Relaxed structures from a DFT study of the gas-phase abstraction Mo(PhEt)2 + H → Mo(cyclo[C(CH2CH2)CHCHCHCHCH])(PhEt) + H2; PhEt: ethylbenzene

They can include metastable forms and fragments. Learned potentials proposed many of the starting structures.

A free molecule (16 C, 19 H and 1 Mo atoms, doublet), relaxed in ωB97X-D3(BJ):
36
pbc="F F F"
Mo 0.868 0.564 -0.389
C -1.193 0.013 2.939
H -1.823 -0.205 3.805
H -0.416 -0.704 2.659
C -1.506 1.164 2.046
H -1.882 2.011 2.651
H -2.345 0.902 1.37
C -0.354 1.647 1.187
C -0.612 2.237 -0.083
H -1.64 2.293 -0.451
C 0.452 2.724 -0.891
H 0.24 3.155 -1.872
C 1.793 2.632 -0.428
H 2.614 2.987 -1.054
C 2.062 2.049 0.838
H 3.092 1.957 1.19
C 0.995 1.559 1.639
H 1.208 1.102 2.607
C -2.148 -3.079 -0.853
H -3.172 -3.337 -0.538
H -2.112 -3.107 -1.954
H -1.469 -3.863 -0.48
C -1.734 -1.702 -0.325
H -1.794 -1.685 0.775
H -2.435 -0.933 -0.689
C -0.335 -1.323 -0.749
C 0.791 -1.658 0.056
H 0.633 -2.151 1.018
C 2.111 -1.328 -0.358
H 2.961 -1.57 0.284
C 2.32 -0.677 -1.604
H 3.331 -0.409 -1.92
C 1.208 -0.356 -2.427
H 1.362 0.162 -3.376
C -0.109 -0.673 -1.999
H -0.964 -0.402 -2.624

The reactants' complex (16 C, 21 H and 1 Mo atoms, doublet), relaxed in ωB97X-D3(BJ):
38
pbc="F F F"
Mo 0.47 0.614 -0.834
C -3.888 -0.832 0.382
H -4.351 -1.505 1.122
H -4.183 -1.174 -0.623
H -4.312 0.175 0.526
C -2.363 -0.809 0.526
H -2.086 -0.486 1.542
H -1.958 -1.826 0.401
C -1.707 0.108 -0.477
C -1.506 1.488 -0.177
H -1.778 1.866 0.811
C -0.931 2.365 -1.136
H -0.763 3.414 -0.884
C -0.551 1.87 -2.413
H -0.09 2.538 -3.144
C -0.757 0.5 -2.73
H -0.455 0.112 -3.705
C -1.334 -0.372 -1.766
H -1.473 -1.429 -2.005
C 1.988 -2.267 2.624
H 2.566 -1.503 3.17
H 2.698 -2.836 2.002
H 1.553 -2.958 3.363
C 0.902 -1.618 1.761
H 0.19 -1.071 2.399
H 0.321 -2.395 1.239
C 1.476 -0.666 0.739
C 1.691 0.705 1.064
H 1.382 1.078 2.044
C 2.271 1.595 0.12
H 2.411 2.648 0.377
C 2.65 1.119 -1.164
H 3.077 1.805 -1.899
C 2.452 -0.248 -1.498
H 2.728 -0.616 -2.488
C 1.871 -1.133 -0.549
H 1.704 -2.18 -0.813
H 0.086 3.922 2.092
